Relaxed surfaces of ZnSb2O4 (P42/mbc)

Miller indices refer to the conventional cell with roughly a = 8.5 Å, c = 5.9 Å. A slab's termination, or an adsorbate's site, needn't be the most stable one. Unless it was free, the lattice is the bulk crystal's, which may come from another functional.

A (110) slab (32 O, 16 Sb and 8 Zn atoms), relaxed in r2SCAN:
56
Lattice="5.9486 0 0 0 12.1041 0 0 0 28.063" pbc="T T F"
O 1.487 3.026 7.042
O 4.461 3.026 7.042
Sb 0 2.12 7.933
Sb 2.974 3.932 7.933
O 2.974 2.757 9.521
O 0 3.295 9.521
Sb 0 6.119 9.916
Sb 2.974 12.038 9.916
O 2.974 7.742 10.803
O 0 10.414 10.803
O 1.495 0.81 10.933
O 4.454 0.81 10.933
Zn 1.487 3.026 10.869
Zn 4.461 3.026 10.869
O 1.48 5.242 10.933
O 4.469 5.242 10.933
O 0 7.694 11.081
O 2.974 10.462 11.081
Zn 1.487 9.078 11.16
Zn 4.461 9.078 11.16
Sb 2.974 6.136 11.906
Sb 0 12.02 11.906
O 0 2.767 12.321
O 2.974 3.285 12.321
O 1.487 9.078 13.284
O 4.461 9.078 13.284
Sb 2.974 2.073 13.817
Sb 0 3.979 13.817
Sb 0 8.125 14.246
Sb 2.974 10.031 14.246
O 1.487 3.026 14.779
O 4.461 3.026 14.779
O 2.974 8.82 15.742
O 0 9.337 15.742
Sb 0 0.084 16.157
Sb 2.974 5.968 16.157
Zn 1.487 3.026 16.903
Zn 4.461 3.026 16.903
O 2.974 1.642 16.982
O 0 4.41 16.982
O 1.48 6.862 17.13
O 4.469 6.862 17.13
O 1.495 11.294 17.13
O 4.454 11.294 17.13
Zn 1.487 9.078 17.194
Zn 4.461 9.078 17.194
O 0 1.69 17.259
O 2.974 4.362 17.259
Sb 2.974 0.067 18.147
Sb 0 5.985 18.147
O 0 8.809 18.542
O 2.974 9.347 18.542
Sb 2.974 8.172 20.13
Sb 0 9.984 20.13
O 1.487 9.078 21.021
O 4.461 9.078 21.021

A (201) slab (48 O, 24 Sb and 12 Zn atoms), relaxed in r2SCAN:
84
Lattice="8.5589 0 0 0 14.656 0 0 0 25.6996" pbc="T T F"
Sb 4.024 6.763 7.174
Sb 0.256 14.091 7.174
O 1.688 0.687 7.658
O 2.591 8.015 7.658
O 7.384 0.151 8.347
O 5.193 2.043 8.266
O 5.454 7.479 8.347
O 7.645 9.371 8.266
O 3.556 5.376 8.463
O 0.723 12.704 8.463
Sb 7.073 2.091 8.633
Sb 5.765 9.419 8.633
Zn 4.259 3.598 8.751
Zn 0.02 10.926 8.751
Sb 2.587 0.688 9.411
Sb 1.692 8.016 9.411
O 2.658 2.704 9.688
O 1.621 10.032 9.688
O 5.465 4.367 10.158
O 7.373 11.695 10.158
O 0.909 0.455 10.331
Zn 4.311 6.012 10.318
O 3.371 7.783 10.331
Zn 8.527 13.34 10.318
O 6.977 2.024 10.674
Sb 1.376 3.915 10.663
O 5.861 9.352 10.674
Sb 2.903 11.243 10.663
O 2.802 5.045 11.505
O 1.478 12.373 11.505
Sb 5.788 3.25 11.72
Sb 7.05 10.578 11.72
Zn 8.518 1.113 11.947
Zn 4.32 8.441 11.947
O 5.246 6.586 12.032
O 7.592 13.914 12.032
O 1.176 2.774 12.207
Sb 7.168 6.486 12.23
O 3.104 10.102 12.207
Sb 5.67 13.814 12.23
O 7.202 4.498 12.382
O 5.636 11.826 12.382
O 1.356 0.161 13.318
O 2.923 7.489 13.318
O 7.383 1.885 13.492
Sb 2.889 5.502 13.47
O 5.455 9.213 13.492
Sb 1.391 12.83 13.47
O 0.967 5.402 13.668
O 3.313 12.73 13.668
Zn 0.041 3.547 13.753
Zn 4.239 10.875 13.753
Sb 2.771 1.41 13.979
Sb 1.509 8.738 13.979
O 7.081 6.942 14.195
O 5.757 14.27 14.195
Sb 7.182 0.744 15.037
O 1.581 2.635 15.026
Sb 5.656 8.072 15.037
O 2.698 9.963 15.026
O 7.65 4.204 15.369
Zn 0.032 5.975 15.382
O 5.188 11.532 15.369
Zn 4.248 13.303 15.382
O 3.094 0.293 15.542
O 1.186 7.621 15.542
O 5.901 1.956 16.012
O 6.938 9.284 16.012
Sb 5.972 3.972 16.289
Sb 6.867 11.3 16.289
Zn 4.3 1.062 16.948
Zn 8.538 8.39 16.948
Sb 1.486 2.569 17.066
Sb 2.793 9.897 17.066
O 7.836 6.612 17.237
O 5.003 13.94 17.237
O 3.366 2.616 17.434
O 1.175 4.509 17.353
O 0.914 9.944 17.434
O 3.105 11.837 17.353
O 6.871 3.972 18.041
O 5.968 11.3 18.041
Sb 8.303 5.224 18.525
Sb 4.535 12.552 18.525

A (100) slab (32 O, 16 Sb and 8 Zn atoms), relaxed in r2SCAN:
56
Lattice="5.9486 0 0 0 8.5589 0 0 0 32.6271" pbc="T T F"
O 1.487 6.45 6.759
O 4.462 6.45 6.759
Sb 0 5.195 6.956
Sb 2.974 6.748 7.989
O 2.974 4.938 8.768
O 0 5.258 8.928
Zn 1.483 4.421 9.97
Zn 4.466 4.421 9.97
O 0 3.203 10.715
O 2.974 3.496 11.078
Sb 2.974 1.564 11.288
O 1.478 5.955 11.434
O 4.471 5.955 11.434
Sb 0 7.308 11.406
O 1.483 1.612 12.621
O 4.466 1.612 12.621
Sb 0 2.957 12.636
Sb 2.974 5.926 12.764
O 2.974 7.851 12.996
O 0 7.504 13.335
Zn 1.486 0.113 14.18
Zn 4.463 0.113 14.18
O 0 1.275 15.014
O 2.974 0.922 15.365
Sb 2.974 2.857 15.583
Sb 0 5.777 15.683
O 1.489 7.111 15.706
O 4.46 7.111 15.706
Sb 0 1.497 16.945
O 1.489 2.832 16.921
O 4.46 2.832 16.921
Sb 2.974 7.137 17.044
O 2.974 5.201 17.262
O 0 5.554 17.613
Zn 1.486 4.392 18.447
Zn 4.463 4.392 18.447
O 0 3.224 19.292
O 2.974 3.572 19.631
Sb 2.974 1.647 19.863
O 1.483 5.891 20.006
O 4.466 5.891 20.006
Sb 0 7.237 19.991
O 1.478 1.676 21.193
O 4.471 1.676 21.193
Sb 0 3.028 21.221
Sb 2.974 5.843 21.339
O 2.974 7.775 21.549
O 0 7.483 21.912
Zn 1.483 0.141 22.657
Zn 4.466 0.141 22.657
O 0 0.979 23.699
O 2.974 0.658 23.859
Sb 2.974 2.469 24.638
Sb 0 0.916 25.671
O 1.487 2.171 25.868
O 4.462 2.171 25.868

A (112) slab (64 O, 32 Sb and 16 Zn atoms), relaxed in r2SCAN with the first 44 atoms held:
112
Lattice="12.1041 0 0 0 13.4869 0 0 0 25.1826" pbc="T T F"
O 8.823 5.382 10.546
O 3.281 12.126 10.546
Sb 10.037 4.016 11.217
Sb 2.067 10.76 11.217
O 0.839 0.564 11.257
Zn 3.026 0.564 11.257
O 5.213 0.564 11.257
Zn 9.078 0.564 11.257
Sb 2.067 3.855 11.296
Zn 3.026 7.307 11.257
O 6.891 7.307 11.257
Zn 9.078 7.307 11.257
O 11.265 7.307 11.257
Sb 10.037 10.598 11.296
O 3.281 2.489 11.967
O 8.823 9.233 11.967
Sb 6.142 2.081 12.168
O 3.026 5.345 12.221
Sb 5.962 8.824 12.168
O 9.078 12.088 12.221
O 10.492 1.449 12.479
O 1.612 8.192 12.479
O 7.664 0.991 12.704
O 4.44 7.734 12.704
Sb 12.014 0.359 13.014
O 9.078 3.838 12.962
Sb 0.09 7.102 13.014
O 3.026 10.582 12.962
O 9.333 6.694 13.215
O 2.771 13.437 13.215
O 0.839 1.876 13.926
Zn 3.026 1.876 13.926
O 5.213 1.876 13.926
Zn 9.078 1.876 13.926
Sb 8.119 5.328 13.886
Zn 3.026 8.619 13.926
O 6.891 8.619 13.926
Zn 9.078 8.619 13.926
O 11.265 8.619 13.926
Sb 3.985 12.072 13.886
Sb 3.985 5.167 13.966
Sb 8.119 11.91 13.966
O 2.771 3.801 14.637
O 9.333 10.544 14.637
Sb 11.691 5.029 6.939
Sb 0.413 11.773 6.939
O 1.185 4.322 7.713
O 10.919 11.065 7.713
O 10.162 4.262 7.923
O 1.943 11.006 7.923
O 9.943 0.794 7.959
O 2.162 7.538 7.959
Sb 3.619 2.607 8.237
Sb 8.485 9.35 8.237
O 11.483 6.52 8.311
O 0.621 13.264 8.311
Sb 8.556 2.077 8.405
Sb 3.548 8.821 8.405
Zn 2.272 5.636 8.605
Zn 9.832 12.38 8.605
O 5.46 2.073 8.771
Zn 9.628 5.895 8.835
O 6.644 8.817 8.771
Zn 2.477 12.639 8.835
O 2.992 1.027 9.192
O 9.112 7.771 9.192
Sb 5.704 0.194 9.369
Sb 6.4 6.938 9.369
O 7.655 0.53 9.484
O 4.449 7.273 9.484
Sb 11.798 1.027 9.562
O 3.228 4.047 9.589
Sb 0.306 7.77 9.562
O 8.876 10.79 9.589
O 9.132 2.5 10.276
O 1.536 6.395 10.265
O 2.973 9.244 10.276
O 10.568 13.138 10.265
O 7.588 2.788 14.917
O 3.079 6.683 14.907
O 4.516 9.532 14.917
O 9.025 13.426 14.907
Sb 6.358 1.413 15.62
O 9.28 5.136 15.594
Sb 5.746 8.156 15.62
O 2.824 11.88 15.594
O 10.501 1.91 15.699
O 1.603 8.653 15.699
Sb 0.348 2.245 15.813
Sb 11.756 8.989 15.813
O 3.06 1.412 15.991
O 9.044 8.156 15.991
Zn 3.576 3.288 16.347
Zn 8.529 10.031 16.347
O 0.592 0.366 16.412
O 11.513 7.11 16.412
Zn 8.324 3.547 16.577
Zn 3.78 10.29 16.577
Sb 9.6 0.362 16.778
Sb 2.504 7.106 16.778
O 5.431 2.663 16.871
Sb 9.671 6.576 16.946
O 6.673 9.406 16.871
Sb 2.433 13.32 16.946
O 8.214 1.645 17.223
O 3.89 8.389 17.223
O 4.11 4.921 17.26
O 7.995 11.664 17.26
O 7.237 4.861 17.47
O 4.867 11.605 17.47
Sb 5.639 4.154 18.243
Sb 6.465 10.897 18.243
